Relaxed surfaces of Ca2Ir (Fm-3m)

Miller indices refer to the conventional cell with roughly a = 6.7 Å. A slab's termination, or an adsorbate's site, needn't be the most stable one. Unless it was free, the lattice is the bulk crystal's, which may come from another functional.

A (111) slab (8 Ca and 4 Ir atoms), relaxed in r2SCAN:
12
Lattice="4.8295 0 0 -2.4147 4.1824 0 0 0 28.8213" pbc="T T F"
Ca 2.415 1.394 7.461
Ir 0 0 8.482
Ca 0 2.788 9.503
Ca 0 0 11.429
Ir 0 2.788 12.45
Ca 2.415 1.394 13.42
Ca 0 2.788 15.401
Ir 2.415 1.394 16.372
Ca 0 0 17.393
Ca 2.415 1.394 19.319
Ir 0 0 20.339
Ca 0 2.788 21.36

A (331) slab (20 Ca and 10 Ir atoms), relaxed in r2SCAN:
30
Lattice="4.8295 0 0 2.4147 10.5256 0 0 0 29.9054" pbc="T T F"
Ca 2.415 1.992 7.591
Ir 4.829 0.269 8.023
Ca 4.829 9.17 8.228
Ca 4.829 5.439 8.931
Ir 2.415 3.916 9.574
Ca 4.829 2.223 10.023
Ca 2.415 9.434 10.587
Ir 4.829 7.751 10.829
Ca 2.415 6.136 11.372
Ca 2.415 2.791 12.297
Ir 4.829 1.081 12.673
Ca 4.829 9.934 12.956
Ca 4.829 6.658 13.741
Ir 2.415 5.025 14.18
Ca 4.829 3.354 14.588
Ca 2.415 10.496 15.317
Ir 4.829 8.824 15.725
Ca 2.415 7.192 16.164
Ca 2.415 3.916 16.95
Ir 4.829 2.242 17.232
Ca 2.415 0.533 17.609
Ca 4.829 7.713 18.533
Ir 2.415 6.099 19.077
Ca 4.829 4.416 19.318
Ca 4.829 1.1 19.882
Ir 4.829 9.933 20.332
Ca 2.415 8.41 20.975
Ca 2.415 4.679 21.677
Ir 4.829 3.054 21.882
Ca 2.415 1.332 22.315

A (110) slab (24 Ca and 12 Ir atoms), relaxed in r2SCAN:
36
Lattice="4.8295 0 0 0 13.6598 0 0 0 29.5084" pbc="T T F"
Ca 2.415 5.093 7.686
Ca 2.415 8.567 7.686
Ir 0 6.83 7.752
Ca 0 1.858 9.74
Ca 0 11.802 9.74
Ir 2.415 3.487 9.988
Ir 2.415 10.173 9.988
Ca 0 5.195 10.084
Ca 0 8.465 10.084
Ir 0 0 12.114
Ca 2.415 1.685 12.265
Ca 2.415 11.975 12.265
Ca 2.415 5.107 12.417
Ca 2.415 8.553 12.417
Ir 0 6.83 12.48
Ca 0 1.65 14.754
Ir 2.415 3.33 14.754
Ca 0 5.059 14.754
Ca 0 8.601 14.754
Ir 2.415 10.33 14.754
Ca 0 12.01 14.754
Ir 0 6.83 17.028
Ca 2.415 5.107 17.092
Ca 2.415 8.553 17.092
Ca 2.415 1.685 17.243
Ca 2.415 11.975 17.243
Ir 0 0 17.394
Ca 0 5.195 19.425
Ca 0 8.465 19.425
Ir 2.415 3.487 19.52
Ir 2.415 10.173 19.52
Ca 0 1.858 19.769
Ca 0 11.802 19.769
Ca 2.415 5.093 21.823
Ir 0 6.83 21.756
Ca 2.415 8.567 21.823

A (211) slab (40 Ca and 20 Ir atoms), relaxed in r2SCAN:
60
Lattice="9.6589 0 0 0 11.8297 0 0 0 28.9614" pbc="T T F"
Ca 4.829 7.827 7.404
Ca 0 8.381 7.536
Ir 0 11.064 7.783
Ca 2.46 4.838 8.8
Ca 7.199 4.838 8.8
Ca 2.417 10.529 8.855
Ca 7.242 10.529 8.855
Ir 2.476 7.666 8.998
Ir 7.183 7.666 8.998
Ca 0 1.007 9.94
Ca 4.829 1.209 10.276
Ir 0 3.988 10.289
Ir 4.829 3.997 10.351
Ca 0 6.788 10.446
Ca 4.829 6.861 10.513
Ir 2.44 0.03 11.535
Ir 7.219 0.03 11.535
Ca 2.314 2.999 11.702
Ca 7.345 2.999 11.702
Ca 2.395 8.845 11.776
Ca 7.264 8.845 11.776
Ca 4.829 10.847 12.958
Ca 0 10.931 12.987
Ca 4.829 4.877 13.115
Ca 0 4.98 13.157
Ir 0 7.921 13.179
Ir 4.829 7.905 13.208
Ca 2.457 0.972 14.392
Ca 7.202 0.972 14.392
Ir 2.393 3.943 14.481
Ir 7.266 3.943 14.481
Ca 2.457 6.915 14.569
Ca 7.202 6.915 14.569
Ca 0 2.906 15.805
Ca 4.829 3.01 15.847
Ir 0 11.795 15.783
Ir 4.829 11.811 15.754
Ca 0 8.785 15.975
Ca 4.829 8.869 16.003
Ca 2.395 10.871 17.186
Ca 7.264 10.871 17.186
Ca 2.314 4.888 17.259
Ca 7.345 4.888 17.259
Ir 2.44 7.856 17.426
Ir 7.219 7.856 17.426
Ca 4.829 1.025 18.448
Ca 0 1.098 18.515
Ir 4.829 3.89 18.61
Ir 0 3.899 18.673
Ca 4.829 6.678 18.686
Ca 0 6.879 19.021
Ir 2.476 0.221 19.964
Ir 7.183 0.221 19.964
Ca 2.417 9.187 20.106
Ca 7.242 9.187 20.106
Ca 2.46 3.049 20.162
Ca 7.199 3.049 20.162
Ir 0 8.652 21.179
Ca 0 11.335 21.425
Ca 4.829 0.059 21.558
